Relaxed crystal structures

Zr16AsO31 (P1), relaxed in r2SCAN:
{"group": "P1", "cell": {"a": 10.411, "b": 10.528, "c": 8.57, "alpha": 53.34, "beta": 59.57, "gamma": 89.54}, "sites": [["Zr", "1a", 0.0332, 0.4162, 0.2097], ["Zr", "1a", 0.5504, 0.4757, 0.1556], ["Zr", "1a", 0.0401, 0.9239, 0.1998], ["Zr", "1a", 0.5354, 0.9195, 0.2161], ["Zr", "1a", 0.2253, 0.1344, 0.2836], ["Zr", "1a", 0.7427, 0.1478, 0.2619], ["Zr", "1a", 0.2188, 0.6375, 0.2833], ["Zr", "1a", 0.7249, 0.6376, 0.2816], ["Zr", "1a", 0.4713, 0.0864, 0.8071], ["Zr", "1a", 0.9677, 0.0889, 0.7885], ["Zr", "1a", 0.4674, 0.5888, 0.7784], ["Zr", "1a", 0.9715, 0.5959, 0.7718], ["Zr", "1a", 0.2863, 0.3778, 0.7012], ["Zr", "1a", 0.7861, 0.3821, 0.7033], ["Zr", "1a", 0.2607, 0.8467, 0.7425], ["Zr", "1a", 0.7945, 0.8947, 0.6881], ["O", "1a", 0.3593, 0.5036, 0.3408], ["O", "1a", 0.8583, 0.4906, 0.3477], ["O", "1a", 0.3457, 0.9786, 0.3627], ["O", "1a", 0.8641, 0.9951, 0.3424], ["O", "1a", 0.3987, 0.3543, 0.126], ["O", "1a", 0.9042, 0.3502, 0.1288], ["O", "1a", 0.4003, 0.8462, 0.1423], ["O", "1a", 0.8976, 0.8467, 0.1426], ["O", "1a", 0.1242, 0, 0.6603], ["O", "1a", 0.6577, 0.0379, 0.6276], ["O", "1a", 0.1483, 0.5241, 0.6357], ["O", "1a", 0.6534, 0.5288, 0.6332], ["O", "1a", 0.1085, 0.1686, 0.8464], ["O", "1a", 0.6029, 0.1701, 0.8632], ["O", "1a", 0.0963, 0.6536, 0.8602], ["O", "1a", 0.6112, 0.6922, 0.8199], ["As", "1a", 0.4551, 0.1581, 0.4589], ["O", "1a", 0.9937, 0.1502, 0.4612], ["O", "1a", 0.4953, 0.649, 0.4628], ["O", "1a", 0.9928, 0.6505, 0.4618], ["O", "1a", 0.2651, 0.1226, 0.0189], ["O", "1a", 0.7608, 0.1194, 0.0285], ["O", "1a", 0.2531, 0.6106, 0.0345], ["O", "1a", 0.7732, 0.6423, -0.0014], ["O", "1a", 0.0094, 0.3605, 0.5274], ["O", "1a", 0.5216, 0.3774, 0.5139], ["O", "1a", 0.017, 0.8677, 0.5099], ["O", "1a", 0.4964, 0.8486, 0.5383], ["O", "1a", 0.2416, 0.3936, 0.9594], ["O", "1a", 0.755, 0.407, 0.9444], ["O", "1a", 0.2392, 0.8811, 0.9827], ["O", "1a", 0.7417, 0.899, 0.9655]]}

Zr24GeO47 (P1), relaxed in r2SCAN:
{"group": "P1", "cell": {"a": 9.613, "b": 10.535, "c": 10.837, "alpha": 89.54, "beta": 72.86, "gamma": 56.68}, "sites": [["Zr", "1a", 0.952, 0.045, 0.162], ["Zr", "1a", 0.954, 0.5474, 0.1751], ["Zr", "1a", 0.3084, 0.376, 0.5213], ["Zr", "1a", 0.2893, 0.8838, 0.4968], ["Zr", "1a", 0.6246, 0.2146, 0.8316], ["Zr", "1a", 0.6291, 0.7126, 0.8316], ["Zr", "1a", 0.0377, 0.2403, 0.3299], ["Zr", "1a", 0.0566, 0.7506, 0.3443], ["Zr", "1a", 0.3888, 0.08, 0.6781], ["Zr", "1a", 0.39, 0.5893, 0.6769], ["Zr", "1a", 0.7193, 0.4164, 0.0094], ["Zr", "1a", 0.7182, 0.9139, 0.0075], ["Zr", "1a", 0.0532, 0.4568, 0.8491], ["Zr", "1a", 0.0511, 0.9592, 0.8412], ["Zr", "1a", 0.7255, 0.1203, 0.5091], ["Zr", "1a", 0.7188, 0.6328, 0.5058], ["Zr", "1a", 0.3885, 0.2917, 0.1724], ["Zr", "1a", 0.3859, 0.7903, 0.1744], ["Zr", "1a", 0.9621, 0.2539, 0.6651], ["Zr", "1a", 0.9631, 0.7547, 0.6649], ["Zr", "1a", 0.6134, 0.4278, 0.3344], ["Zr", "1a", 0.6188, 0.927, 0.3312], ["Zr", "1a", 0.2909, 0.0856, 0.999], ["Zr", "1a", 0.2903, 0.5886, 0.9995], ["O", "1a", 0.7905, 0.2725, 0.1427], ["O", "1a", 0.7972, 0.7732, 0.1394], ["O", "1a", 0.1404, 0.1093, 0.4681], ["O", "1a", 0.1614, 0.6196, 0.4772], ["O", "1a", 0.4675, 0.4397, 0.8091], ["O", "1a", 0.4611, 0.9378, 0.8103], ["Ge", "1a", 0.064, 0.443, 0.4333], ["O", "1a", 0.2007, 0.8337, 0.364], ["O", "1a", 0.5447, 0.1516, 0.6998], ["O", "1a", 0.5543, 0.6449, 0.6985], ["O", "1a", 0.8752, 0.483, 0.0368], ["O", "1a", 0.8735, 0.9835, 0.0318], ["O", "1a", 0.2125, 0.2316, 0.8706], ["O", "1a", 0.2133, 0.7341, 0.8685], ["O", "1a", 0.8825, 0.3916, 0.5281], ["O", "1a", 0.8788, 0.8986, 0.533], ["O", "1a", 0.5335, 0.0698, 0.2007], ["O", "1a", 0.5298, 0.5652, 0.2007], ["O", "1a", 0.8072, 0.1833, 0.6399], ["O", "1a", 0.7889, 0.7064, 0.6444], ["O", "1a", 0.4578, 0.3475, 0.3162], ["O", "1a", 0.4693, 0.8501, 0.3052], ["O", "1a", 0.1269, 0.0251, 0.9729], ["O", "1a", 0.1323, 0.52, 0.9821], ["O", "1a", 0.816, 0.467, 0.3055], ["O", "1a", 0.8351, 0.9668, 0.3135], ["O", "1a", 0.1768, 0.2952, 0.6548], ["O", "1a", 0.1701, 0.8042, 0.6512], ["O", "1a", 0.5039, 0.1318, 0.9779], ["O", "1a", 0.5054, 0.631, 0.9792], ["O", "1a", 0.173, 0.0394, 0.1869], ["O", "1a", 0.1748, 0.5436, 0.2019], ["O", "1a", 0.5215, 0.3839, 0.5317], ["O", "1a", 0.5032, 0.8856, 0.5266], ["O", "1a", 0.8393, 0.2151, 0.8608], ["O", "1a", 0.8436, 0.7109, 0.8614], ["O", "1a", 0.1731, 0.0421, 0.6928], ["O", "1a", 0.1788, 0.539, 0.7018], ["O", "1a", 0.8362, 0.2041, 0.3576], ["O", "1a", 0.8284, 0.7221, 0.3558], ["O", "1a", 0.5062, 0.3716, 0.0284], ["O", "1a", 0.5089, 0.8714, 0.0268], ["O", "1a", 0.8412, 0.4568, 0.8123], ["O", "1a", 0.8374, 0.9569, 0.8122], ["O", "1a", 0.5053, 0.1272, 0.4833], ["O", "1a", 0.4962, 0.6329, 0.4809], ["O", "1a", 0.1736, 0.2837, 0.1497], ["O", "1a", 0.1691, 0.7879, 0.1464]]}

Zr36O37 (Amm2), relaxed in r2SCAN:
{"group": "Amm2", "cell": {"a": 9.589, "b": 18.345, "c": 10.598}, "sites": [["Zr", "4c", 0.1694, 0, 0.003], ["Zr", "4c", 0.1676, 0, 0.4974], ["Zr", "8f", 0.167, 0.2498, 0.2496], ["Zr", "2b", 0.5, 0, 0.0005], ["Zr", "2b", 0.5, 0, 0.499], ["Zr", "4e", 0.5, 0.2502, 0.2499], ["Zr", "4d", 0, 0.0832, 0.249], ["Zr", "4d", 0, 0.0858, 0.7463], ["Zr", "4d", 0, 0.1676, -0.0006], ["Zr", "4d", 0, 0.167, 0.4969], ["Zr", "8f", 0.3339, 0.0835, 0.2501], ["Zr", "8f", 0.3336, 0.0834, 0.7491], ["Zr", "8f", 0.3338, 0.1668, 0], ["Zr", "8f", 0.3333, 0.1667, 0.4996], ["O", "4c", 0.169, 0, 0.2042], ["O", "4c", 0.1703, 0, 0.6964], ["O", "8f", 0.1698, 0.1036, 0.9002], ["O", "8f", 0.167, 0.1017, 0.3974], ["O", "8f", 0.1671, 0.2496, 0.452], ["O", "8f", 0.1668, 0.1487, 0.1484], ["O", "8f", 0.1648, 0.3512, 0.1481], ["O", "2b", 0.5, 0, 0.2035], ["O", "2b", 0.5, 0, 0.7015], ["O", "4e", 0.5, 0.1011, 0.8983], ["O", "4e", 0.5, 0.1016, 0.3984], ["O", "4e", 0.5, 0.25, 0.4525], ["O", "4e", 0.5, 0.1489, 0.1486], ["O", "4e", 0.5, 0.3514, 0.1484], ["O", "2a", 0, 0, 0.8749]]}

Zr34Mo2O37 (Amm2), relaxed in r2SCAN:
{"group": "Amm2", "cell": {"a": 9.521, "b": 18.376, "c": 10.572}, "sites": [["Mo", "4c", 0.1969, 0, -0.0063], ["Zr", "4c", 0.1665, 0, 0.4978], ["Zr", "8f", 0.1669, 0.2499, 0.2496], ["Zr", "2b", 0.5, 0, -0.0021], ["Zr", "2b", 0.5, 0, 0.5002], ["Zr", "4e", 0.5, 0.2494, 0.2487], ["Zr", "4d", 0, 0.0823, 0.247], ["Zr", "4d", 0, 0.084, 0.7511], ["Zr", "4d", 0, 0.1667, -0.0014], ["Zr", "4d", 0, 0.1665, 0.498], ["Zr", "8f", 0.3309, 0.0822, 0.2485], ["Zr", "8f", 0.3319, 0.0836, 0.7503], ["Zr", "8f", 0.3327, 0.1675, -0.0003], ["Zr", "8f", 0.3333, 0.166, 0.4996], ["O", "4c", 0.1618, 0, 0.2001], ["O", "4c", 0.1663, 0, 0.6979], ["O", "8f", 0.1709, 0.1037, 0.9016], ["O", "8f", 0.1658, 0.1013, 0.3969], ["O", "8f", 0.1666, 0.2494, 0.4526], ["O", "8f", 0.1662, 0.1495, 0.1484], ["O", "8f", 0.1644, 0.3517, 0.149], ["O", "2b", 0.5, 0, 0.2021], ["O", "2b", 0.5, 0, 0.7052], ["O", "4e", 0.5, 0.1018, 0.8987], ["O", "4e", 0.5, 0.1006, 0.3971], ["O", "4e", 0.5, 0.2497, 0.452], ["O", "4e", 0.5, 0.1473, 0.1464], ["O", "4e", 0.5, 0.3516, 0.1486], ["O", "2a", 0, 0, 0.889]]}

Zr17MoO18 (P-62m), relaxed in r2SCAN:
{"group": "P-62m", "cell": {"a": 10.599, "c": 9.501}, "sites": [["Mo", "2e", 0, 0, 0.1145], ["Zr", "1b", 0, 0, 0.5], ["Zr", "6i", 0.4993, 0, 0.1666], ["Zr", "3g", 0.4992, 0, 0.5], ["Zr", "2c", "1/3", "2/3", 0], ["Zr", "6j", 0.1654, 0.332, 0], ["Zr", "4h", "1/3", "2/3", 0.3331], ["Zr", "12l", 0.1669, 0.333, 0.3334], ["O", "6i", 0.2031, 0, 0.1675], ["O", "6i", 0.7009, 0, 0.1664], ["O", "12l", 0.2026, 0.4999, 0.1656], ["O", "3g", 0.2002, 0, 0.5], ["O", "3g", 0.701, 0, 0.5], ["O", "6k", 0.2027, 0.4999, 0.5]]}

Zr24AsO47 (P1), relaxed in r2SCAN:
{"group": "P1", "cell": {"a": 10.374, "b": 5.267, "c": 15.914, "alpha": 90.19, "beta": 99.49, "gamma": 89.42}, "sites": [["Zr", "1a", 0.138, 0.042, 0.07], ["Zr", "1a", 0.6696, 0.0738, 0.0678], ["Zr", "1a", 0.1396, 0.0536, 0.4036], ["Zr", "1a", 0.6379, 0.056, 0.4029], ["Zr", "1a", 0.1376, 0.0568, 0.7349], ["Zr", "1a", 0.6375, 0.0588, 0.735], ["Zr", "1a", 0.3479, 0.5161, 0.1023], ["Zr", "1a", 0.8697, 0.5651, 0.0981], ["Zr", "1a", 0.3631, 0.5565, 0.4291], ["Zr", "1a", 0.8627, 0.5546, 0.4295], ["Zr", "1a", 0.3615, 0.5591, 0.7628], ["Zr", "1a", 0.8618, 0.5569, 0.761], ["Zr", "1a", 0.3663, 0.9629, 0.2629], ["Zr", "1a", 0.8627, 0.9764, 0.2652], ["Zr", "1a", 0.3631, 0.9725, 0.5965], ["Zr", "1a", 0.8632, 0.9727, 0.5957], ["Zr", "1a", 0.3635, 0.9804, 0.9278], ["Zr", "1a", 0.8657, 0.9771, 0.9253], ["Zr", "1a", 0.1368, 0.4719, 0.2406], ["Zr", "1a", 0.6338, 0.48, 0.2368], ["Zr", "1a", 0.1392, 0.4724, 0.5693], ["Zr", "1a", 0.6389, 0.4736, 0.5688], ["Zr", "1a", 0.1375, 0.473, 0.9018], ["Zr", "1a", 0.6388, 0.4792, 0.902], ["As", "1a", 0.4536, 0.9555, 0.1037], ["O", "1a", 0.5425, 0.4306, 0.1064], ["O", "1a", 0.0355, 0.3495, 0.1123], ["O", "1a", 0.0369, 0.3528, 0.4468], ["O", "1a", 0.5376, 0.357, 0.446], ["O", "1a", 0.0367, 0.3562, 0.7776], ["O", "1a", 0.5356, 0.3576, 0.7804], ["O", "1a", 0.9631, 0.8614, 0.0518], ["O", "1a", 0.4643, 0.8602, 0.3897], ["O", "1a", 0.964, 0.8518, 0.3877], ["O", "1a", 0.4648, 0.856, 0.7213], ["O", "1a", 0.9645, 0.8559, 0.72], ["O", "1a", 0.4495, 0.6174, 0.2375], ["O", "1a", 0.9661, 0.6766, 0.2219], ["O", "1a", 0.4652, 0.6752, 0.554], ["O", "1a", 0.965, 0.6736, 0.5538], ["O", "1a", 0.4651, 0.6793, 0.8902], ["O", "1a", 0.9637, 0.673, 0.8853], ["O", "1a", 0.0344, 0.1741, 0.2815], ["O", "1a", 0.5414, 0.1631, 0.2799], ["O", "1a", 0.037, 0.1734, 0.612], ["O", "1a", 0.5359, 0.177, 0.6129], ["O", "1a", 0.0374, 0.1698, 0.9431], ["O", "1a", 0.5416, 0.1757, 0.9468], ["O", "1a", 0.2128, 0.7555, 0.1614], ["O", "1a", 0.7361, 0.7876, 0.1601], ["O", "1a", 0.2259, 0.7705, 0.4938], ["O", "1a", 0.7264, 0.7708, 0.4927], ["O", "1a", 0.2257, 0.7751, 0.8255], ["O", "1a", 0.7253, 0.7728, 0.8246], ["O", "1a", 0.2672, 0.2682, 0.004], ["O", "1a", 0.7854, 0.2991, 0.0013], ["O", "1a", 0.2749, 0.2688, 0.3418], ["O", "1a", 0.7751, 0.2734, 0.3396], ["O", "1a", 0.2749, 0.2751, 0.6738], ["O", "1a", 0.7746, 0.274, 0.6721], ["O", "1a", 0.2627, 0.2475, 0.1765], ["O", "1a", 0.7782, 0.2693, 0.1722], ["O", "1a", 0.2762, 0.2552, 0.5073], ["O", "1a", 0.7761, 0.2552, 0.5062], ["O", "1a", 0.2771, 0.2596, 0.8398], ["O", "1a", 0.7748, 0.2573, 0.837], ["O", "1a", 0.2257, 0.756, 0.3284], ["O", "1a", 0.7245, 0.7555, 0.3255], ["O", "1a", 0.2269, 0.7583, 0.6594], ["O", "1a", 0.7262, 0.7588, 0.6586], ["O", "1a", 0.227, 0.7467, 0.9918], ["O", "1a", 0.7279, 0.7751, 0.9916]]}

Zr24GeO47 (P1), relaxed in r2SCAN:
{"group": "P1", "cell": {"a": 10.402, "b": 5.253, "c": 15.977, "alpha": 89.78, "beta": 99.98, "gamma": 89.9}, "sites": [["Zr", "1a", 0.138, 0.042, 0.07], ["Zr", "1a", 0.6642, 0.053, 0.0638], ["Zr", "1a", 0.1327, 0.0496, 0.4019], ["Zr", "1a", 0.6323, 0.055, 0.3991], ["Zr", "1a", 0.1338, 0.0461, 0.7324], ["Zr", "1a", 0.635, 0.0485, 0.7333], ["Zr", "1a", 0.3442, 0.5258, 0.0959], ["Zr", "1a", 0.8664, 0.5526, 0.0927], ["Zr", "1a", 0.3588, 0.5541, 0.4283], ["Zr", "1a", 0.8562, 0.5484, 0.426], ["Zr", "1a", 0.359, 0.5472, 0.7612], ["Zr", "1a", 0.8587, 0.5461, 0.7588], ["Zr", "1a", 0.3549, 0.9821, 0.2618], ["Zr", "1a", 0.8584, 0.9663, 0.2609], ["Zr", "1a", 0.3583, 0.9661, 0.595], ["Zr", "1a", 0.8581, 0.963, 0.5925], ["Zr", "1a", 0.3595, 0.9663, 0.9256], ["Zr", "1a", 0.8644, 0.9636, 0.9231], ["Zr", "1a", 0.1306, 0.4746, 0.2389], ["Zr", "1a", 0.6337, 0.4685, 0.2283], ["Zr", "1a", 0.1335, 0.4653, 0.567], ["Zr", "1a", 0.634, 0.4641, 0.5666], ["Zr", "1a", 0.1357, 0.4589, 0.899], ["Zr", "1a", 0.6352, 0.4633, 0.9001], ["Ge", "1a", 0.4603, 0.9725, 0.1236], ["O", "1a", 0.5347, 0.4082, 0.095], ["O", "1a", 0.03, 0.3357, 0.1109], ["O", "1a", 0.0292, 0.3425, 0.4454], ["O", "1a", 0.5273, 0.332, 0.4499], ["O", "1a", 0.0323, 0.3394, 0.7766], ["O", "1a", 0.5313, 0.3406, 0.7802], ["O", "1a", 0.9641, 0.8449, 0.0472], ["O", "1a", 0.4648, 0.8333, 0.3796], ["O", "1a", 0.9595, 0.8402, 0.3835], ["O", "1a", 0.4626, 0.84, 0.7185], ["O", "1a", 0.962, 0.8395, 0.7153], ["O", "1a", 0.46, 0.6695, 0.2125], ["O", "1a", 0.9608, 0.6737, 0.2172], ["O", "1a", 0.4638, 0.6817, 0.5493], ["O", "1a", 0.9608, 0.6712, 0.5493], ["O", "1a", 0.4614, 0.6624, 0.8888], ["O", "1a", 0.9647, 0.6682, 0.881], ["O", "1a", 0.0291, 0.1716, 0.2803], ["O", "1a", 0.5253, 0.2089, 0.2861], ["O", "1a", 0.031, 0.1694, 0.6107], ["O", "1a", 0.5291, 0.179, 0.6147], ["O", "1a", 0.0358, 0.1658, 0.9428], ["O", "1a", 0.537, 0.1512, 0.9448], ["O", "1a", 0.2061, 0.7634, 0.1613], ["O", "1a", 0.733, 0.767, 0.1542], ["O", "1a", 0.222, 0.7639, 0.4917], ["O", "1a", 0.7214, 0.7628, 0.4886], ["O", "1a", 0.2237, 0.7623, 0.8228], ["O", "1a", 0.7232, 0.7576, 0.822], ["O", "1a", 0.2714, 0.2491, 0.0029], ["O", "1a", 0.7822, 0.2846, -0.0024], ["O", "1a", 0.2689, 0.2673, 0.3414], ["O", "1a", 0.7701, 0.2632, 0.3354], ["O", "1a", 0.2705, 0.2656, 0.6723], ["O", "1a", 0.7711, 0.264, 0.6694], ["O", "1a", 0.2571, 0.2716, 0.1758], ["O", "1a", 0.7746, 0.2555, 0.1683], ["O", "1a", 0.2695, 0.2499, 0.5064], ["O", "1a", 0.77, 0.2496, 0.5031], ["O", "1a", 0.273, 0.2455, 0.8378], ["O", "1a", 0.7719, 0.2447, 0.8345], ["O", "1a", 0.2208, 0.7542, 0.3272], ["O", "1a", 0.7184, 0.7493, 0.3193], ["O", "1a", 0.2228, 0.7499, 0.657], ["O", "1a", 0.722, 0.7514, 0.6558], ["O", "1a", 0.2283, 0.7339, 0.9897], ["O", "1a", 0.7267, 0.7593, 0.9873]]}

Zr24SbO47 (P1), relaxed in r2SCAN:
{"group": "P1", "cell": {"a": 9.67, "b": 10.578, "c": 10.854, "alpha": 89.44, "beta": 72.85, "gamma": 56.14}, "sites": [["Zr", "1a", 0.952, 0.045, 0.162], ["Zr", "1a", 0.9565, 0.5481, 0.1721], ["Zr", "1a", 0.3226, 0.3742, 0.5312], ["Zr", "1a", 0.2876, 0.8889, 0.5009], ["Zr", "1a", 0.6228, 0.2164, 0.8348], ["Zr", "1a", 0.6276, 0.7173, 0.8359], ["Zr", "1a", 0.0271, 0.2407, 0.333], ["Zr", "1a", 0.0598, 0.7528, 0.3448], ["Zr", "1a", 0.3857, 0.0825, 0.6816], ["Zr", "1a", 0.3914, 0.5944, 0.6812], ["Zr", "1a", 0.7192, 0.4192, 0.0108], ["Zr", "1a", 0.7176, 0.9174, 0.0099], ["Zr", "1a", 0.0526, 0.4594, 0.8508], ["Zr", "1a", 0.05, 0.9645, 0.8417], ["Zr", "1a", 0.7287, 0.1181, 0.5132], ["Zr", "1a", 0.7173, 0.6291, 0.5124], ["Zr", "1a", 0.3937, 0.2932, 0.1756], ["Zr", "1a", 0.3853, 0.7946, 0.1771], ["Zr", "1a", 0.9488, 0.2637, 0.6656], ["Zr", "1a", 0.963, 0.7563, 0.6688], ["Zr", "1a", 0.6138, 0.4315, 0.3362], ["Zr", "1a", 0.6218, 0.9253, 0.3342], ["Zr", "1a", 0.2883, 0.0906, 1.0026], ["Zr", "1a", 0.2903, 0.5925, 1.0012], ["O", "1a", 0.7976, 0.2761, 0.143], ["O", "1a", 0.7989, 0.7753, 0.1417], ["O", "1a", 0.1295, 0.1193, 0.4722], ["O", "1a", 0.163, 0.6216, 0.4821], ["O", "1a", 0.4739, 0.4439, 0.8107], ["O", "1a", 0.4678, 0.9445, 0.8135], ["Sb", "1a", 0.0925, 0.4315, 0.421], ["O", "1a", 0.1982, 0.8382, 0.3683], ["O", "1a", 0.5359, 0.1636, 0.7027], ["O", "1a", 0.5357, 0.6692, 0.7065], ["O", "1a", 0.8722, 0.4897, 0.0382], ["O", "1a", 0.87, 0.9901, 0.0335], ["O", "1a", 0.2064, 0.2335, 0.8744], ["O", "1a", 0.2074, 0.7377, 0.8714], ["O", "1a", 0.8249, 0.4002, 0.5465], ["O", "1a", 0.8752, 0.8959, 0.5356], ["O", "1a", 0.537, 0.0713, 0.2039], ["O", "1a", 0.5297, 0.5694, 0.2034], ["O", "1a", 0.8139, 0.1696, 0.6447], ["O", "1a", 0.7948, 0.6996, 0.6467], ["O", "1a", 0.4706, 0.3467, 0.3173], ["O", "1a", 0.4649, 0.8574, 0.309], ["O", "1a", 0.1309, 0.0227, 0.9735], ["O", "1a", 0.1364, 0.5185, 0.9803], ["O", "1a", 0.8188, 0.4678, 0.3079], ["O", "1a", 0.839, 0.963, 0.315], ["O", "1a", 0.1777, 0.3001, 0.6592], ["O", "1a", 0.168, 0.809, 0.6536], ["O", "1a", 0.5025, 0.1356, 0.9814], ["O", "1a", 0.504, 0.6359, 0.9823], ["O", "1a", 0.1703, 0.0432, 0.1895], ["O", "1a", 0.1753, 0.5545, 0.194], ["O", "1a", 0.5264, 0.3867, 0.5354], ["O", "1a", 0.5023, 0.8883, 0.5291], ["O", "1a", 0.8375, 0.2194, 0.862], ["O", "1a", 0.8437, 0.7139, 0.864], ["O", "1a", 0.1719, 0.0464, 0.6936], ["O", "1a", 0.1817, 0.542, 0.7062], ["O", "1a", 0.8335, 0.2016, 0.3585], ["O", "1a", 0.8297, 0.7159, 0.359], ["O", "1a", 0.5084, 0.3747, 0.0307], ["O", "1a", 0.5086, 0.8749, 0.0309], ["O", "1a", 0.8382, 0.4612, 0.8145], ["O", "1a", 0.8356, 0.9592, 0.8158], ["O", "1a", 0.5091, 0.1267, 0.4861], ["O", "1a", 0.4941, 0.6383, 0.4839], ["O", "1a", 0.171, 0.2868, 0.1503], ["O", "1a", 0.1706, 0.7938, 0.1482]]}

Zr24AsO47 (P1), relaxed in PBEsol:
{"group": "P1", "cell": {"a": 5.147, "b": 10.521, "c": 15.802, "alpha": 90.28, "beta": 99.57, "gamma": 89.62}, "sites": [["Zr", "1a", 0.276, 0.021, 0.07], ["Zr", "1a", 0.3678, 0.5234, 0.0683], ["Zr", "1a", 0.2845, 0.0207, 0.4041], ["Zr", "1a", 0.2882, 0.5227, 0.4041], ["Zr", "1a", 0.283, 0.0245, 0.7358], ["Zr", "1a", 0.2855, 0.5234, 0.7364], ["Zr", "1a", 0.7076, 0.2526, 0.1042], ["Zr", "1a", 0.7357, 0.7812, 0.0973], ["Zr", "1a", 0.7337, 0.2738, 0.4297], ["Zr", "1a", 0.7313, 0.7702, 0.4312], ["Zr", "1a", 0.7296, 0.2743, 0.7635], ["Zr", "1a", 0.7304, 0.7743, 0.7626], ["Zr", "1a", 0.7404, 0.4769, 0.2635], ["Zr", "1a", 0.7314, 0.9777, 0.2668], ["Zr", "1a", 0.7332, 0.4798, 0.5972], ["Zr", "1a", 0.7321, 0.9804, 0.5969], ["Zr", "1a", 0.7483, 0.4877, 0.9259], ["Zr", "1a", 0.7262, 0.9823, 0.9292], ["Zr", "1a", 0.2771, 0.231, 0.2415], ["Zr", "1a", 0.2848, 0.7297, 0.2373], ["Zr", "1a", 0.2873, 0.2302, 0.5696], ["Zr", "1a", 0.2854, 0.73, 0.5705], ["Zr", "1a", 0.2852, 0.2305, 0.9032], ["Zr", "1a", 0.2832, 0.7343, 0.9019], ["As", "1a", 0.917, 0.4779, 0.1021], ["O", "1a", 0.0935, 0.6856, 0.1067], ["O", "1a", 0.0769, 0.1791, 0.1124], ["O", "1a", 0.0825, 0.1724, 0.4452], ["O", "1a", 0.0835, 0.6732, 0.4471], ["O", "1a", 0.0802, 0.1744, 0.7792], ["O", "1a", 0.0812, 0.6747, 0.7784], ["O", "1a", 0.9236, 0.9316, 0.0557], ["O", "1a", 0.9362, 0.4252, 0.3906], ["O", "1a", 0.9345, 0.9213, 0.3904], ["O", "1a", 0.9356, 0.4238, 0.7227], ["O", "1a", 0.9356, 0.9246, 0.7223], ["O", "1a", 0.9141, 0.3043, 0.2389], ["O", "1a", 0.9344, 0.8298, 0.2219], ["O", "1a", 0.9375, 0.3298, 0.5551], ["O", "1a", 0.9355, 0.8295, 0.5564], ["O", "1a", 0.9393, 0.3318, 0.8904], ["O", "1a", 0.9303, 0.83, 0.8894], ["O", "1a", 0.0863, 0.0698, 0.2788], ["O", "1a", 0.0815, 0.5827, 0.2814], ["O", "1a", 0.0814, 0.0806, 0.6121], ["O", "1a", 0.0817, 0.5797, 0.6126], ["O", "1a", 0.0732, 0.0826, 0.9451], ["O", "1a", 0.1093, 0.5734, 0.9444], ["O", "1a", 0.4495, 0.3724, 0.1645], ["O", "1a", 0.4557, 0.8821, 0.1613], ["O", "1a", 0.4595, 0.38, 0.4948], ["O", "1a", 0.4579, 0.8796, 0.4946], ["O", "1a", 0.4592, 0.382, 0.8265], ["O", "1a", 0.4552, 0.8822, 0.8265], ["O", "1a", 0.547, 0.1277, 0.0066], ["O", "1a", 0.5739, 0.6495, -0.0008], ["O", "1a", 0.5563, 0.1298, 0.3413], ["O", "1a", 0.5614, 0.6285, 0.3405], ["O", "1a", 0.5585, 0.1322, 0.6737], ["O", "1a", 0.5587, 0.6317, 0.6729], ["O", "1a", 0.5466, 0.1161, 0.1748], ["O", "1a", 0.5605, 0.6292, 0.1753], ["O", "1a", 0.5606, 0.1215, 0.5071], ["O", "1a", 0.5611, 0.6215, 0.5072], ["O", "1a", 0.5584, 0.1239, 0.8399], ["O", "1a", 0.563, 0.6241, 0.8376], ["O", "1a", 0.4548, 0.3724, 0.3292], ["O", "1a", 0.4597, 0.8693, 0.3285], ["O", "1a", 0.4592, 0.3731, 0.6604], ["O", "1a", 0.4586, 0.8736, 0.6605], ["O", "1a", 0.4781, 0.3683, 0.9925], ["O", "1a", 0.4482, 0.8792, 0.9934]]}

Zr36SiO36 (Cm), relaxed in PBEsol:
{"group": "Cm", "cell": {"a": 10.644, "b": 18.451, "c": 9.455, "beta": 89.8}, "sites": [["Zr", "2a", 0.003, 0, 0.172], ["Zr", "2a", 0.0094, 0, 0.8325], ["Zr", "2a", 0.0083, 0, 0.5041], ["Zr", "2a", 0.4679, 0, 0.1638], ["Zr", "2a", 0.5046, 0, 0.8343], ["Zr", "2a", 0.5089, 0, 0.4984], ["Zr", "4b", 0.2591, 0.247, 0.1686], ["Zr", "4b", 0.2585, 0.2493, 0.5036], ["Zr", "4b", 0.2581, 0.2494, 0.8341], ["Zr", "4b", 0.2525, 0.0835, 0.0004], ["Zr", "4b", 0.2539, 0.0835, 0.3369], ["Zr", "4b", 0.2584, 0.083, 0.6679], ["Zr", "4b", 0.7589, 0.0919, 0.9999], ["Zr", "4b", 0.7651, 0.0918, 0.341], ["Zr", "4b", 0.7571, 0.0836, 0.6692], ["Zr", "4b", 0.0091, 0.1688, 0.0014], ["Zr", "4b", 0.0117, 0.168, 0.3371], ["Zr", "4b", 0.0092, 0.1672, 0.6686], ["Zr", "4b", 0.5043, 0.1676, 0.0021], ["Zr", "4b", 0.5064, 0.1677, 0.3349], ["Zr", "4b", 0.5069, 0.1665, 0.6681], ["Si", "2a", 0.6861, 0, 0.1789], ["O", "2a", 0.8789, 0, 1.0013], ["O", "2a", 0.7107, 0, 0.5058], ["O", "2a", 0.7015, 0, 0.8279], ["O", "2a", 0.2036, 0, 0.1705], ["O", "2a", 0.2097, 0, 0.5029], ["O", "2a", 0.2098, 0, 0.833], ["O", "4b", 0.9111, 0.1075, 0.1715], ["O", "4b", 0.9105, 0.1018, 0.5066], ["O", "4b", 0.9107, 0.1038, 0.831], ["O", "4b", 0.3975, 0.1066, 0.1682], ["O", "4b", 0.4072, 0.1007, 0.5008], ["O", "4b", 0.4051, 0.1014, 0.8342], ["O", "4b", 0.4603, 0.2494, 0.1695], ["O", "4b", 0.4602, 0.2494, 0.5023], ["O", "4b", 0.4598, 0.2492, 0.8342], ["O", "4b", 0.155, 0.1485, 0.1684], ["O", "4b", 0.1577, 0.1492, 0.5046], ["O", "4b", 0.1572, 0.1491, 0.8329], ["O", "4b", 0.1579, 0.3437, 0.1688], ["O", "4b", 0.1553, 0.3494, 0.5038], ["O", "4b", 0.1544, 0.3495, 0.8344]]}
